Relaxed surfaces of Ti2CuSb3 (P-4m2)

Miller indices refer to the conventional cell with roughly a = 3.8 Å, c = 8.3 Å. A slab's termination, or an adsorbate's site, needn't be the most stable one. Unless it was free, the lattice is the bulk crystal's, which may come from another functional.

A (001) slab with O added as an adsorbate (Cu8OSb24Ti16), relaxed in r2SCAN with the first 24 atoms held:
49
Lattice="7.5631 0 0 0 7.5631 0 0 0 29.1998" pbc="T T F"
Sb 0 1.891 6.246
Sb 3.782 1.891 6.246
Sb 0 5.672 6.246
Sb 3.782 5.672 6.246
Ti 1.891 0 7.051
Ti 5.672 0 7.051
Ti 1.891 3.782 7.051
Ti 5.672 3.782 7.051
Cu 0 0 9.123
Cu 3.782 0 9.123
Cu 0 3.782 9.123
Cu 3.782 3.782 9.123
Sb 1.891 1.891 9.244
Sb 5.672 1.891 9.244
Sb 1.891 5.672 9.244
Sb 5.672 5.672 9.244
Ti 0 1.891 11.389
Ti 3.782 1.891 11.389
Ti 0 5.672 11.389
Ti 3.782 5.672 11.389
Sb 1.891 0 12.309
Sb 5.672 0 12.309
Sb 1.891 3.782 12.309
Sb 5.672 3.782 12.309
Sb 0 1.916 14.37
Sb 3.782 1.89 14.378
Sb 0 5.647 14.37
Sb 3.782 5.674 14.378
Ti 1.858 0 15.298
Ti 5.705 0 15.298
Ti 1.907 3.782 15.341
Ti 5.656 3.782 15.341
Cu 0 0 17.446
Cu 3.782 0 17.464
Sb 1.904 1.882 17.469
Sb 5.659 1.882 17.469
Sb 1.904 5.681 17.469
Sb 5.659 5.681 17.469
Cu 0 3.782 17.657
Cu 3.782 3.782 17.653
O 0 0 19.526
Ti 0 1.853 19.631
Ti 0 5.71 19.631
Ti 3.782 1.922 19.698
Ti 3.782 5.641 19.698
Sb 1.863 3.782 20.37
Sb 5.7 3.782 20.37
Sb 2.362 0 21.203
Sb 5.201 0 21.203

A (001) slab with O added as an adsorbate (Cu8OSb24Ti16), relaxed in r2SCAN with the first 24 atoms held:
49
Lattice="7.5631 0 0 0 7.5631 0 0 0 29.1998" pbc="T T F"
Sb 0 1.891 6.246
Sb 3.782 1.891 6.246
Sb 0 5.672 6.246
Sb 3.782 5.672 6.246
Ti 1.891 0 7.051
Ti 5.672 0 7.051
Ti 1.891 3.782 7.051
Ti 5.672 3.782 7.051
Cu 0 0 9.123
Cu 3.782 0 9.123
Cu 0 3.782 9.123
Cu 3.782 3.782 9.123
Sb 1.891 1.891 9.244
Sb 5.672 1.891 9.244
Sb 1.891 5.672 9.244
Sb 5.672 5.672 9.244
Ti 0 1.891 11.389
Ti 3.782 1.891 11.389
Ti 0 5.672 11.389
Ti 3.782 5.672 11.389
Sb 1.891 0 12.309
Sb 5.672 0 12.309
Sb 1.891 3.782 12.309
Sb 5.672 3.782 12.309
Sb 0.007 1.887 14.339
Sb 3.744 1.886 14.386
Sb 0.004 5.686 14.357
Sb 3.754 5.682 14.396
Ti 1.852 3.806 15.336
Ti 5.674 3.792 15.262
Ti 5.68 7.559 15.303
Ti 1.862 7.551 15.37
Sb 5.591 1.918 17.338
Cu 3.754 3.822 17.4
Sb 5.705 5.653 17.397
Sb 1.836 1.924 17.464
Sb 1.886 5.701 17.598
Cu 3.814 7.555 17.697
Cu 7.465 0.076 17.797
Cu 7.485 3.723 17.822
Ti 3.711 2.151 19.598
Ti 3.905 5.339 19.682
Ti 0.074 5.798 19.728
Ti 0.643 1.632 19.968
Sb 5.588 0.052 20.135
Sb 6.12 3.602 20.269
O 2.383 1.236 20.542
Sb 1.929 3.865 21.192
Sb 2.082 6.671 21.443
